Relaxed point defects in TiSi9C10 (P-4m2)

Each is one defect in a periodic cell, named by the atoms that it adds and removes. Nearby atoms may have rearranged, and its site needn't be the most stable one. Unless it was free, the lattice is the bulk crystal's, which may come from another functional.

One C vacancy (C79Si72Ti8, charge +2), relaxed in r2SCAN+rVV10:
159
Lattice="6.1932 6.1932 0 -6.1932 6.1932 0 0 0 22.051" pbc="T T T"
Ti -0.001 0.101 0.087
Ti -0.001 2.996 0.086
C 0 7.736 1.248
C -3.097 4.644 1.275
C -0.001 4.586 1.262
C 3.096 4.645 1.275
C -3.122 7.74 1.267
C 3.121 7.741 1.267
C 0 10.891 1.258
Si -4.643 4.644 2.33
Si -1.552 4.643 2.331
Si 1.551 4.643 2.331
Si 4.643 4.644 2.33
Si -1.536 7.74 2.333
Si 1.536 7.74 2.333
Si -4.585 7.74 2.401
Si 4.584 7.74 2.401
C -1.528 3.1 3.429
C 1.528 3.1 3.428
C -4.666 6.187 3.428
C -1.546 6.19 3.417
C 1.546 6.191 3.417
C 4.666 6.187 3.428
C -1.546 9.29 3.416
C 1.546 9.29 3.416
Si 0 3.097 4.546
Si -3.085 6.196 4.524
Si 0 6.194 4.522
Si 3.084 6.197 4.524
Si -3.084 9.284 4.523
Si 0 9.287 4.521
Si 3.083 9.284 4.524
Si 0 12.383 4.545
C 0 1.547 5.601
C -3.097 4.643 5.583
C 0 4.648 5.595
C 3.096 4.644 5.583
C -3.096 7.74 5.59
C -0.001 7.74 5.59
C 3.095 7.74 5.59
C 0 10.833 5.595
Si -1.548 4.647 6.694
Si 1.548 4.647 6.694
Si -4.643 7.74 6.697
Si -1.546 7.74 6.694
Si 1.545 7.74 6.694
Si 4.643 7.74 6.696
Si -1.548 10.834 6.694
Si 1.547 10.834 6.694
C -1.551 3.097 7.762
C 1.55 3.097 7.762
C -4.643 6.19 7.762
C -1.55 6.193 7.763
C 1.549 6.193 7.763
C 4.642 6.19 7.762
C -1.55 9.288 7.763
C 1.549 9.288 7.763
Si 0 3.097 8.859
Si 3.096 3.096 8.861
Si -3.096 6.192 8.861
Si 0 6.192 8.86
Si 3.096 6.192 8.861
Si -0.001 9.289 8.86
Si 3.096 9.289 8.861
Si 0 12.384 8.859
C -0.001 1.547 9.932
C -3.097 4.644 9.936
C 0 4.644 9.934
C 3.096 4.644 9.936
C -3.098 7.74 9.935
C 0 7.74 9.934
C 3.097 7.741 9.935
C -0.001 10.837 9.935
Si -1.548 1.547 11.026
Si 1.547 1.547 11.026
Si -1.548 4.644 11.026
Si 1.548 4.644 11.026
Si 4.645 4.644 11.026
Si -1.549 7.74 11.026
Si 1.548 7.74 11.026
Si 1.548 10.837 11.026
C -1.548 3.096 12.107
C 1.547 3.095 12.107
C -4.646 6.192 12.107
C -1.548 6.193 12.107
C 1.548 6.192 12.107
C 4.645 6.192 12.107
C -1.548 9.288 12.107
C 1.548 9.288 12.107
Si 0 3.096 13.193
Si 3.096 3.095 13.191
Si -3.097 6.192 13.191
Si 0 6.193 13.193
Si 3.096 6.192 13.191
Si 6.193 6.192 13.193
Si 0 9.288 13.192
Si 3.096 9.289 13.191
C 0 1.547 14.281
C -3.097 4.644 14.278
C 0 4.646 14.281
C 3.097 4.644 14.278
C -3.096 7.74 14.279
C 0 7.74 14.281
C 3.096 7.74 14.279
C 0 10.835 14.281
Si -4.643 4.642 15.358
Si -1.55 4.646 15.358
Si 1.55 4.645 15.358
Si 4.643 4.642 15.358
Si -4.644 7.74 15.357
Si -1.549 7.74 15.359
Si 1.549 7.74 15.359
Si 4.643 7.74 15.358
C -1.55 3.097 16.45
C 1.55 3.097 16.45
C -4.644 6.19 16.45
C -1.551 6.193 16.455
C 1.551 6.193 16.455
C 4.643 6.19 16.45
C -1.551 9.287 16.455
C 1.551 9.287 16.455
Si -3.093 3.097 17.529
Si 0 3.099 17.515
Si 3.092 3.097 17.529
Si -3.101 6.191 17.529
Si 0 6.195 17.524
Si 3.101 6.19 17.529
Si 0 9.287 17.525
Si 0 12.381 17.516
C 0 1.547 18.603
C -3.097 4.644 18.63
C 0 4.64 18.617
C 3.097 4.644 18.631
C -3.108 7.741 18.63
C 0 7.74 18.618
C 3.107 7.74 18.63
C -0.001 10.841 18.618
Si -1.522 1.547 19.706
Si 1.522 1.547 19.706
Si -1.541 4.647 19.707
Si 1.541 4.646 19.708
Si -1.551 7.741 19.703
Si 1.55 7.74 19.703
Si -1.542 10.834 19.709
Si 1.541 10.834 19.709
C -1.484 3.098 20.807
C 1.483 3.098 20.808
C -4.709 6.19 20.809
C -1.558 6.194 20.769
C 1.557 6.194 20.769
C 4.708 6.19 20.809
C -1.56 9.286 20.77
C 1.559 9.286 20.77
Ti -3.089 3.102 22.044
Ti 3.088 3.103 22.044
Ti -3.1 6.186 22.043
Ti 0 6.16 22.03
Ti 3.1 6.187 22.043
Ti 0 9.31 22.03

One C vacancy (C79Si72Ti8, charge +1, atomic moments summing to 0.6 μB), relaxed in r2SCAN+rVV10:
159
Lattice="6.1932 6.1932 0 -6.1932 6.1932 0 0 0 22.051" pbc="T T T"
Ti -0.001 0.123 0.131
Ti 0 2.968 0.131
C -3.097 4.643 1.275
C 0 4.591 1.269
C 3.096 4.643 1.275
C -3.063 7.74 1.27
C 0 7.736 1.251
C 3.063 7.74 1.27
C 0 10.885 1.266
Si -4.641 4.643 2.33
Si -1.553 4.644 2.331
Si 1.553 4.644 2.331
Si 4.64 4.643 2.33
Si -4.594 7.74 2.322
Si -1.525 7.74 2.336
Si 1.524 7.74 2.336
Si 4.593 7.74 2.322
C -1.534 3.091 3.414
C 1.534 3.091 3.414
C -4.659 6.195 3.413
C -1.541 6.191 3.424
C 1.54 6.191 3.424
C 4.659 6.195 3.413
C -1.54 9.289 3.423
C 1.54 9.289 3.423
Si 0 0.004 4.519
Si 0 3.09 4.519
Si -3.091 6.199 4.509
Si 0 6.19 4.522
Si 3.091 6.199 4.508
Si -3.09 9.282 4.508
Si 0 9.291 4.521
Si 3.09 9.282 4.509
C 0 1.547 5.594
C -3.097 4.644 5.577
C 0 4.639 5.59
C 3.096 4.644 5.577
C -3.095 7.741 5.587
C 0 7.741 5.594
C 3.095 7.74 5.587
C 0 10.842 5.59
Si -4.644 4.645 6.681
Si -1.549 4.644 6.682
Si 1.549 4.644 6.682
Si 4.644 4.645 6.681
Si -4.644 7.741 6.685
Si -1.548 7.741 6.686
Si 1.547 7.741 6.686
Si 4.643 7.741 6.685
C -1.551 3.096 7.76
C 1.55 3.096 7.76
C -4.643 6.192 7.76
C -1.549 6.191 7.76
C 1.548 6.191 7.76
C 4.642 6.192 7.76
C -1.549 9.291 7.76
C 1.548 9.291 7.76
Si 0 -0.001 8.852
Si 0 3.095 8.852
Si 3.097 3.096 8.855
Si -3.096 6.192 8.855
Si -0.001 6.192 8.854
Si 3.095 6.192 8.855
Si 0 9.289 8.854
Si 3.095 9.289 8.855
C -0.001 1.547 9.932
C -3.097 4.644 9.934
C 0 4.643 9.933
C 3.096 4.644 9.934
C -3.096 7.741 9.934
C 0 7.741 9.933
C 3.096 7.741 9.934
C 0 10.838 9.933
Si 1.548 1.547 11.024
Si -1.548 4.644 11.024
Si 1.548 4.644 11.024
Si 4.645 4.644 11.024
Si -1.548 7.74 11.024
Si 1.547 7.74 11.025
Si 4.644 7.74 11.024
Si 1.548 10.837 11.024
C -1.549 3.095 12.107
C 1.548 3.095 12.107
C -4.645 6.192 12.107
C -1.548 6.192 12.108
C 1.548 6.192 12.107
C 4.645 6.192 12.107
C -1.548 9.289 12.107
C 1.548 9.289 12.107
Si 0 3.096 13.195
Si 3.096 3.095 13.195
Si -3.097 6.192 13.195
Si 0 6.193 13.195
Si 3.096 6.192 13.195
Si 6.193 6.192 13.196
Si 0 9.288 13.195
Si 3.096 9.289 13.195
C 0 1.547 14.282
C -3.097 4.644 14.281
C 0 4.645 14.281
C 3.096 4.644 14.281
C -3.096 7.74 14.281
C 0 7.74 14.283
C 3.096 7.741 14.281
C 0 10.836 14.281
Si -4.645 4.644 15.365
Si -1.549 4.644 15.366
Si 1.549 4.644 15.366
Si 4.644 4.644 15.365
Si -4.644 7.74 15.366
Si -1.549 7.741 15.367
Si 1.548 7.741 15.367
Si 4.643 7.74 15.366
C -1.551 3.097 16.453
C 1.55 3.097 16.453
C -4.643 6.191 16.454
C -1.55 6.192 16.456
C 1.55 6.192 16.455
C 4.643 6.191 16.453
C -1.55 9.29 16.456
C 1.549 9.29 16.456
Si 0 0 17.53
Si -3.095 3.097 17.539
Si 0 3.095 17.529
Si 3.095 3.097 17.54
Si -3.098 6.191 17.54
Si 0 6.191 17.535
Si 3.098 6.191 17.54
Si 0 9.291 17.535
C 0 1.547 18.615
C -3.097 4.644 18.636
C 0 4.637 18.621
C 3.096 4.644 18.636
C -3.108 7.741 18.628
C 0 7.741 18.617
C 3.107 7.741 18.628
C 0 10.844 18.622
Si -1.531 1.547 19.724
Si 1.531 1.547 19.724
Si -1.539 4.637 19.723
Si 1.539 4.637 19.723
Si -1.552 7.74 19.708
Si 1.551 7.74 19.708
Si -1.54 10.843 19.724
Si 1.539 10.843 19.724
C -1.489 3.09 20.816
C 1.488 3.09 20.816
C -4.703 6.197 20.817
C -1.554 6.193 20.768
C 1.553 6.193 20.768
C 4.702 6.197 20.817
C -1.555 9.287 20.77
C 1.554 9.287 20.77
Ti -3.089 3.095 22.047
Ti 3.089 3.095 22.048
Ti -3.101 6.192 22.047
Ti 0 6.159 22.034
Ti 3.1 6.192 22.048
Ti 0 9.312 22.034

One C vacancy (C79Si72Ti8, charge -1, atomic moments summing to 0.8 μB), loosely relaxed in r2SCAN+rVV10:
159
Lattice="6.1932 6.1932 0 -6.1932 6.1932 0 0 0 22.051" pbc="T T T"
Ti -3.076 3.085 0.013
Ti 3.075 3.085 0.013
Ti 0 6.141 0.009
Ti -3.113 6.202 0.014
Ti 3.112 6.202 0.014
Ti 0 9.335 0.008
Ti -0.001 0.202 0.088
Ti 0 2.891 0.086
C -3.097 4.643 1.289
C 0 4.567 1.284
C 3.096 4.643 1.289
C -3.009 7.741 1.286
C 0 7.739 1.258
C 3.009 7.741 1.286
C 0 10.91 1.283
Si -4.626 7.74 2.239
Si 4.626 7.74 2.239
Si -1.541 4.635 2.336
Si 1.54 4.634 2.336
Si -4.653 4.652 2.335
Si 4.653 4.652 2.335
Si -1.511 7.74 2.345
Si 1.511 7.74 2.345
C -1.547 3.082 3.42
C 1.546 3.082 3.42
C -4.647 6.204 3.419
C -1.539 6.19 3.44
C 1.539 6.19 3.44
C 4.646 6.204 3.419
C -1.539 9.291 3.44
C 1.539 9.291 3.44
Si 0 0.009 4.495
Si 0 3.085 4.496
Si -3.097 6.202 4.501
Si 0 6.187 4.519
Si 3.097 6.201 4.501
Si -3.097 9.279 4.501
Si 0 9.295 4.519
Si 3.097 9.279 4.501
C 0 1.547 5.597
C -3.097 4.644 5.588
C 0 4.634 5.595
C 3.096 4.644 5.588
C -3.096 7.74 5.601
C 0 7.741 5.604
C 3.096 7.74 5.6
C 0 10.847 5.595
Si -1.547 1.547 6.678
Si 1.547 1.547 6.678
Si -4.645 4.646 6.675
Si -1.549 4.642 6.675
Si 1.548 4.642 6.675
Si 4.644 4.647 6.675
Si -1.549 7.741 6.681
Si 1.548 7.74 6.681
C -1.55 3.095 7.766
C 1.55 3.096 7.766
C -4.643 6.192 7.767
C -1.549 6.19 7.766
C 1.548 6.19 7.766
C 4.643 6.193 7.767
C -1.549 9.291 7.766
C 1.548 9.291 7.766
Si 0 3.096 8.849
Si 0 9.29 8.85
Si 0 12.385 8.849
Si 3.097 3.096 8.851
Si -3.096 6.192 8.852
Si -0.001 6.191 8.85
Si 3.096 6.192 8.851
Si 3.096 9.289 8.851
C 0 1.547 9.936
C -3.097 4.643 9.938
C 0 4.643 9.937
C 3.096 4.644 9.938
C -3.096 7.741 9.937
C -0.001 7.74 9.935
C 3.095 7.741 9.937
C 0 10.838 9.937
Si 1.548 1.547 11.023
Si -1.548 4.644 11.024
Si 1.548 4.643 11.024
Si 4.645 4.644 11.024
Si -1.548 7.74 11.024
Si 1.547 7.74 11.024
Si 4.645 7.74 11.024
Si 1.548 10.837 11.024
C -1.548 3.095 12.108
C 1.548 3.095 12.108
C -4.645 6.193 12.108
C -1.548 6.192 12.108
C 1.548 6.192 12.108
C 4.645 6.193 12.108
C -1.548 9.289 12.107
C 1.548 9.289 12.107
Si 0 3.095 13.198
Si -3.097 6.192 13.198
Si 0 6.192 13.198
Si 3.096 6.192 13.198
Si 6.193 6.192 13.198
Si -3.097 9.288 13.198
Si 0 9.288 13.198
Si 3.096 9.288 13.198
C 0 1.547 14.279
C -3.097 4.644 14.278
C 0 4.644 14.278
C 3.096 4.643 14.277
C -3.097 7.74 14.279
C 0 7.74 14.278
C 3.096 7.74 14.279
C -0.001 10.837 14.278
Si -1.549 4.644 15.371
Si 1.548 4.644 15.371
Si 4.644 4.644 15.371
Si -4.645 7.74 15.371
Si -1.548 7.74 15.372
Si 1.548 7.741 15.372
Si 4.644 7.74 15.372
Si 1.548 10.837 15.37
C -1.55 3.097 16.447
C 1.549 3.097 16.447
C -4.644 6.191 16.447
C -1.548 6.192 16.449
C 1.548 6.192 16.449
C 4.643 6.191 16.447
C -1.549 9.289 16.449
C 1.548 9.289 16.448
Si -0.001 0 17.541
Si -3.098 3.096 17.545
Si 0 3.095 17.54
Si 3.097 3.096 17.545
Si -3.097 6.192 17.545
Si 0 6.191 17.545
Si 3.096 6.192 17.545
Si 0 9.291 17.545
C 0 1.547 18.607
C -3.097 4.644 18.622
C -0.001 4.642 18.615
C 3.096 4.644 18.622
C -3.1 7.74 18.613
C -0.001 7.741 18.618
C 3.099 7.741 18.613
C 0 10.839 18.616
Si -1.543 1.546 19.725
Si 1.543 1.546 19.725
Si -1.543 4.636 19.731
Si 1.542 4.636 19.731
Si -4.651 4.652 19.732
Si 4.65 4.652 19.732
Si -1.553 7.74 19.727
Si 1.552 7.74 19.727
C -1.523 3.088 20.781
C 1.523 3.088 20.781
C -4.669 6.199 20.784
C -1.552 6.189 20.772
C 1.551 6.189 20.772
C 4.668 6.199 20.784
C -1.554 9.291 20.773
C 1.553 9.291 20.773

One Ti vacancy (C80Si72Ti7, charge -4), loosely relaxed in r2SCAN+rVV10:
159
Lattice="6.1932 6.1932 0 -6.1932 6.1932 0 0 0 22.051" pbc="T T T"
Ti 0 2.933 0.004
Ti -3.097 3.096 -0.001
Ti 3.097 3.096 -0.001
Ti 0 6.193 -0.002
Ti 0 9.452 0.004
C -3.105 4.626 1.298
C 0.001 4.617 1.273
C 3.107 4.627 1.298
C -3.105 7.759 1.298
C 0.001 7.769 1.272
C 3.106 7.759 1.298
C 0.001 1.608 1.383
C 0.001 10.778 1.384
Si -1.525 1.547 2.33
Si 1.527 1.547 2.331
Si -1.544 4.63 2.318
Si 1.546 4.63 2.318
Si -1.544 7.756 2.318
Si 1.546 7.756 2.318
Si -1.525 10.838 2.331
Si 1.527 10.839 2.331
C -1.546 6.193 3.444
C 1.548 6.193 3.444
C -1.558 3.101 3.476
C 1.559 3.101 3.476
C -4.633 6.193 3.469
C 4.634 6.193 3.469
C -1.557 9.284 3.476
C 1.559 9.284 3.476
Si 0.001 0 4.502
Si -3.096 3.096 4.518
Si 0 3.098 4.506
Si 3.097 3.096 4.518
Si -3.093 6.193 4.507
Si 0.001 6.193 4.499
Si 3.094 6.193 4.507
Si 0.001 9.288 4.507
C 0 1.547 5.622
C -3.095 4.648 5.628
C 0.001 4.648 5.621
C 3.096 4.648 5.628
C -3.095 7.738 5.628
C 0 7.737 5.621
C 3.096 7.738 5.629
C 0.001 10.838 5.622
Si -4.645 4.647 6.679
Si -1.547 4.646 6.68
Si 1.548 4.646 6.68
Si 4.646 4.647 6.679
Si -4.645 7.738 6.679
Si -1.548 7.74 6.68
Si 1.548 7.74 6.68
Si 4.646 7.738 6.679
C -1.547 3.095 7.783
C 1.547 3.095 7.783
C -4.647 6.193 7.787
C -1.547 6.193 7.786
C 1.547 6.193 7.786
C 4.648 6.193 7.787
C -1.547 9.29 7.783
C 1.548 9.29 7.783
Si 0 -0.001 8.855
Si -3.096 3.096 8.851
Si 0 3.095 8.853
Si 3.097 3.096 8.851
Si -3.096 6.193 8.852
Si 0 6.193 8.855
Si 3.097 6.193 8.852
Si 0 9.29 8.853
C 0 1.548 9.946
C -3.096 4.644 9.943
C 0 4.644 9.945
C 3.097 4.644 9.943
C -3.096 7.741 9.943
C 0 7.742 9.945
C 3.097 7.741 9.943
C 0 10.837 9.946
Si -1.549 1.549 11.026
Si 1.549 1.548 11.025
Si -4.644 4.643 11.025
Si -1.548 4.644 11.025
Si 1.549 4.643 11.025
Si 4.644 4.643 11.025
Si -1.548 7.741 11.025
Si 1.549 7.741 11.026
C -1.549 3.096 12.105
C 1.549 3.096 12.105
C -4.644 6.192 12.102
C -1.549 6.193 12.103
C 1.549 6.192 12.103
C 4.644 6.192 12.102
C -1.549 9.289 12.105
C 1.549 9.289 12.105
Si 0 -0.001 13.196
Si -3.096 3.096 13.201
Si 0 3.096 13.199
Si 3.097 3.096 13.201
Si -3.097 6.193 13.198
Si 0 6.193 13.197
Si 3.097 6.193 13.199
Si 0 9.289 13.199
C 0 1.546 14.261
C -3.097 4.645 14.265
C 0 4.646 14.262
C 3.098 4.645 14.265
C -3.097 7.74 14.265
C 0 7.739 14.262
C 3.097 7.74 14.265
C 0 10.84 14.261
Si -1.546 1.547 15.372
Si 1.546 1.547 15.372
Si -1.548 4.645 15.371
Si 1.548 4.645 15.371
Si -1.547 7.74 15.371
Si 1.547 7.74 15.371
Si -1.546 10.838 15.372
Si 1.546 10.839 15.372
C -1.545 3.097 16.42
C 1.545 3.097 16.419
C -4.646 6.192 16.426
C -1.546 6.193 16.427
C 1.546 6.193 16.427
C 4.646 6.193 16.426
C -1.545 9.288 16.42
C 1.545 9.288 16.42
Si -3.097 3.096 17.534
Si 0 3.099 17.544
Si 3.096 3.096 17.534
Si -3.096 6.193 17.546
Si 3.096 6.193 17.546
Si 0 9.287 17.544
Si 0 -0.001 17.55
Si 0 6.193 17.55
C 0 1.558 18.58
C -3.093 4.635 18.573
C 0 4.647 18.601
C 3.093 4.635 18.573
C 0 7.739 18.601
C -3.093 7.751 18.573
C 3.093 7.751 18.573
C 0 10.828 18.58
Si -1.563 4.648 19.731
Si 1.562 4.648 19.731
Si -4.646 4.668 19.722
Si 4.646 4.668 19.723
Si -4.646 7.717 19.722
Si -1.563 7.738 19.731
Si 1.562 7.737 19.731
Si 4.646 7.717 19.723
C -1.565 3.089 20.742
C 1.564 3.089 20.742
C -4.59 6.193 20.673
C 4.589 6.193 20.674
C -1.564 9.296 20.743
C 1.564 9.296 20.742
C -1.575 6.193 20.771
C 1.574 6.193 20.771
Ti -3.245 6.193 22.03
Ti 3.244 6.193 22.03

One Ti vacancy (C80Si72Ti7, charge -3, atomic moments summing to 0.6 μB), relaxed in r2SCAN+rVV10:
159
Lattice="6.1932 6.1932 0 -6.1932 6.1932 0 0 0 22.051" pbc="T T T"
Ti 0 2.947 0.01
Ti -3.097 3.096 -0.002
Ti 3.097 3.096 -0.002
Ti -3.282 6.193 0.004
Ti 0 6.193 0.005
Ti 3.282 6.193 0.004
Ti 0 9.439 0.01
C -3.105 4.636 1.295
C 0 4.626 1.275
C 3.106 4.636 1.295
C -3.105 7.749 1.295
C 3.106 7.749 1.295
C 0 7.759 1.275
C 0 1.605 1.373
C 0 10.781 1.373
Si -1.52 1.548 2.341
Si 1.521 1.548 2.341
Si -1.544 4.634 2.327
Si 1.545 4.634 2.327
Si -1.544 7.751 2.327
Si 1.545 7.751 2.327
Si -1.52 10.837 2.341
Si 1.521 10.837 2.341
C -1.548 6.193 3.446
C 1.549 6.193 3.446
C -1.558 3.102 3.472
C 1.558 3.102 3.472
C -4.636 6.193 3.468
C 4.636 6.193 3.468
C -1.557 9.283 3.472
C 1.558 9.283 3.472
Si 0 -0.001 4.512
Si -3.096 3.096 4.524
Si 0 3.099 4.514
Si 3.097 3.096 4.524
Si -3.095 6.193 4.514
Si 0 6.193 4.507
Si 3.096 6.193 4.514
Si 0.001 9.287 4.514
C 0 1.548 5.621
C -3.096 4.647 5.627
C 0 4.648 5.62
C 3.097 4.647 5.627
C -3.096 7.738 5.627
C 0 7.737 5.621
C 3.097 7.738 5.627
C 0 10.837 5.621
Si -4.645 4.646 6.685
Si -1.548 4.646 6.685
Si 1.549 4.646 6.685
Si 4.646 4.646 6.685
Si -4.645 7.739 6.685
Si -1.548 7.74 6.685
Si 1.549 7.74 6.685
Si 4.646 7.739 6.685
C -1.547 3.096 7.783
C 1.548 3.096 7.783
C -4.647 6.192 7.786
C -1.547 6.193 7.786
C 1.548 6.193 7.786
C 4.648 6.193 7.787
C -1.547 9.289 7.783
C 1.548 9.289 7.783
Si 0 -0.001 8.858
Si -3.096 3.096 8.854
Si 0 3.096 8.855
Si 3.097 3.096 8.854
Si -3.097 6.193 8.856
Si 0 6.193 8.857
Si 3.098 6.193 8.856
Si 0 9.289 8.855
C 0 1.548 9.945
C -3.096 4.644 9.944
C 0 4.644 9.945
C 3.097 4.644 9.944
C -3.097 7.741 9.944
C 0 7.741 9.945
C 3.097 7.742 9.944
C 0 10.837 9.945
Si -1.548 1.548 11.025
Si 1.548 1.548 11.025
Si -4.645 4.644 11.025
Si -1.548 4.644 11.025
Si 1.549 4.644 11.025
Si 4.645 4.644 11.025
Si -1.548 7.741 11.025
Si 1.549 7.741 11.025
C -1.549 3.096 12.104
C 1.549 3.096 12.104
C -4.645 6.193 12.104
C -1.549 6.193 12.104
C 1.55 6.192 12.104
C 4.645 6.192 12.104
C -1.548 9.289 12.104
C 1.549 9.289 12.104
Si 0 -0.001 13.195
Si -3.096 3.096 13.196
Si 0 3.096 13.194
Si 3.097 3.096 13.196
Si -3.098 6.193 13.195
Si 0 6.193 13.193
Si 3.098 6.193 13.195
Si 0 9.289 13.195
C 0 1.548 14.264
C -3.098 4.645 14.265
C 0 4.645 14.263
C 3.098 4.645 14.265
C -3.097 7.74 14.265
C 0 7.74 14.263
C 3.098 7.74 14.265
C 0 10.838 14.264
Si -1.547 1.549 15.365
Si 1.547 1.549 15.365
Si -1.548 4.648 15.364
Si 1.549 4.648 15.364
Si -1.548 7.737 15.364
Si 1.548 7.737 15.364
Si -1.547 10.836 15.366
Si 1.547 10.837 15.366
C -1.548 3.102 16.421
C 1.548 3.102 16.421
C -4.643 6.193 16.425
C -1.545 6.193 16.43
C 1.546 6.193 16.43
C 4.643 6.193 16.425
C -1.548 9.283 16.42
C 1.548 9.283 16.421
Si 0 -0.001 17.53
Si -3.096 3.096 17.529
Si 0 3.112 17.531
Si 3.097 3.096 17.529
Si -3.097 6.193 17.538
Si 0 6.193 17.55
Si 3.097 6.193 17.538
Si 0 9.273 17.531
C 0 1.568 18.557
C -3.095 4.639 18.58
C 3.095 4.639 18.58
C 0 4.653 18.616
C -3.095 7.746 18.58
C 0 7.733 18.616
C 3.095 7.746 18.58
C 0 10.818 18.558
Si -1.529 1.546 19.694
Si 1.529 1.546 19.694
Si -1.568 4.647 19.739
Si 1.569 4.647 19.739
Si -1.569 7.739 19.739
Si 1.569 7.739 19.739
Si -1.529 10.84 19.694
Si 1.529 10.84 19.694
C -4.67 6.193 20.645
C 4.67 6.193 20.645
C -1.564 3.083 20.746
C 1.564 3.083 20.746
C -1.564 9.302 20.746
C 1.564 9.302 20.746
C -1.619 6.193 20.794
C 1.619 6.193 20.794

One Si vacancy (C80Si71Ti8, charge -4), loosely relaxed in r2SCAN+rVV10:
159
Lattice="6.1932 6.1932 0 -6.1932 6.1932 0 0 0 22.051" pbc="T T T"
Ti -3.06 3.075 0.039
Ti 0.01 3.1 -0.002
Ti 3.086 3.099 0.001
Ti -6.183 6.189 0.001
Ti -3.108 6.187 -0.002
Ti -0.038 6.213 0.04
Ti 3.128 6.213 0.039
Ti -0.033 9.268 0.04
C -0.325 1.55 1.039
C -2.771 7.738 1.039
C -3.09 4.617 1.302
C -0.007 4.671 1.301
C 3.103 4.671 1.302
C 0.048 7.741 1.337
C 3.048 7.74 1.338
C -0.007 10.811 1.302
Si -1.548 4.644 2.359
Si 1.548 4.615 2.379
Si 4.645 4.644 2.359
Si -4.645 4.673 2.379
Si -1.53 7.741 2.351
Si 1.548 7.74 2.39
Si 4.626 7.741 2.351
C -1.546 3.095 3.469
C 1.548 3.212 3.513
C -4.645 6.076 3.513
C -1.551 6.193 3.469
C 1.548 6.204 3.473
C 4.648 6.193 3.468
C -1.551 9.288 3.469
C 1.548 9.276 3.473
Si -3.095 3.106 4.53
Si 0.045 3.093 4.486
Si 3.051 3.093 4.486
Si -6.147 6.195 4.486
Si -3.142 6.195 4.486
Si -0.002 6.181 4.53
Si 3.098 6.182 4.53
Si -0.002 9.299 4.53
C 0.002 1.547 5.613
C -3.079 4.644 5.642
C -0.019 4.644 5.643
C 3.114 4.644 5.642
C -3.099 7.741 5.613
C -0.005 7.74 5.629
C 3.1 7.74 5.629
C -0.018 10.837 5.643
Si -1.536 1.547 6.68
Si 1.548 1.547 6.666
Si -4.645 4.647 6.674
Si -1.549 4.644 6.699
Si 1.548 4.641 6.674
Si 4.644 4.644 6.698
Si -1.561 7.741 6.681
Si 1.548 7.74 6.685
C -1.544 3.089 7.798
C 1.548 3.092 7.784
C -4.645 6.195 7.784
C -1.553 6.198 7.797
C 1.548 6.191 7.788
C 4.649 6.198 7.798
C -1.553 9.283 7.798
C 1.548 9.29 7.787
Si 0.004 3.093 8.855
Si 3.092 3.093 8.854
Si -6.189 6.195 8.855
Si -3.101 6.195 8.855
Si -0.002 6.194 8.853
Si 3.097 6.194 8.853
Si -0.002 9.287 8.853
Si 3.097 9.287 8.853
C -3.098 4.643 9.948
C 0.001 4.644 9.948
C 3.096 4.644 9.948
C 0 10.837 9.948
C 0.004 1.547 9.954
C -3.102 7.74 9.954
C 0 7.74 9.952
C 3.096 7.74 9.951
Si -1.547 1.548 11.024
Si 1.548 1.547 11.029
Si -1.549 4.644 11.021
Si 1.548 4.644 11.024
Si 4.644 4.643 11.022
Si -1.551 7.74 11.024
Si 1.548 7.74 11.025
Si 1.548 10.836 11.024
C -1.549 3.097 12.108
C 1.548 3.097 12.109
C -4.646 6.19 12.109
C -1.549 6.191 12.108
C 1.548 6.192 12.109
C 4.645 6.191 12.107
C -1.549 9.289 12.107
C 1.548 9.289 12.109
Si -3.096 3.096 13.194
Si -0.001 3.096 13.194
Si 3.096 3.096 13.194
Si -3.097 6.192 13.194
Si -0.001 6.191 13.194
Si 3.097 6.192 13.194
Si 6.192 6.192 13.194
Si -0.001 9.289 13.194
C -0.001 1.547 14.266
C -3.096 4.644 14.268
C -0.001 4.643 14.268
C 3.097 4.643 14.267
C -3.096 7.74 14.266
C -0.002 7.74 14.266
C 3.097 7.741 14.266
C -0.001 10.837 14.267
Si 1.548 1.547 15.361
Si -4.645 4.645 15.364
Si -1.549 4.644 15.366
Si 1.548 4.643 15.364
Si 4.644 4.644 15.366
Si -1.549 7.741 15.365
Si 1.548 7.74 15.361
Si 4.645 7.74 15.365
C -1.55 3.095 16.427
C 1.548 3.093 16.423
C -4.646 6.194 16.423
C -1.548 6.193 16.427
C 1.548 6.194 16.422
C 4.643 6.192 16.427
C -1.547 9.289 16.427
C 1.548 9.287 16.422
Si 0 3.095 17.534
Si 3.095 3.095 17.534
Si -6.193 6.192 17.534
Si -3.098 6.193 17.534
Si 0.003 6.195 17.535
Si 3.092 6.194 17.535
Si 0.003 9.287 17.535
Si 3.092 9.286 17.535
C -0.005 1.547 18.579
C -3.103 4.64 18.578
C 0.005 4.648 18.578
C 3.09 4.648 18.579
C -3.093 7.741 18.58
C 0.005 7.741 18.591
C 3.09 7.74 18.591
C 0.005 10.833 18.579
Si 1.547 1.547 19.704
Si -4.645 4.645 19.722
Si -1.549 4.644 19.697
Si 1.547 4.643 19.722
Si 4.644 4.644 19.699
Si -1.546 7.741 19.724
Si 1.548 7.74 19.739
Si 4.641 7.74 19.724
C -1.556 3.112 20.721
C 1.548 3.083 20.712
C -4.646 6.205 20.712
C -1.541 6.176 20.721
C 4.636 6.176 20.723
C -1.54 9.304 20.723
C 1.546 6.188 20.779
C 1.549 9.293 20.779
